Relaxed point defects in SbNi3 (Pmmn)

Each is one defect in a periodic cell, named by the atoms that it adds and removes. Nearby atoms may have rearranged, and its site needn't be the most stable one. Unless it was free, the lattice is the bulk crystal's, which may come from another functional.

One interstitial H atom (HNi12Sb4), relaxed in r2SCAN with the lattice free:
17
Lattice="0.0001 0.074 -9.0869 0.0001 -4.1628 -13.5956 -5.2518 4.2739 -0.0349" pbc="T T T"
Ni -3.896 -0.925 -21.21
Ni -2.61 -0.953 -18.883
Ni -5.194 1.18 -17.359
Sb -3.914 1.149 -15.064
Ni -2.593 -1.01 -14.347
Ni -5.215 1.13 -12.832
Sb -1.28 -1.055 -12.058
Sb -3.897 1.112 -10.521
Ni -5.201 3.247 -9.831
Ni -2.596 1.093 -8.289
Sb -1.28 -1.044 -7.568
Ni -1.28 1.063 -6.065
Ni -5.218 3.19 -5.295
H -1.28 0.68 -4.569
Ni -2.617 1.069 -3.729
Ni -3.915 3.201 -3.071
Ni -1.28 1.019 -1.408
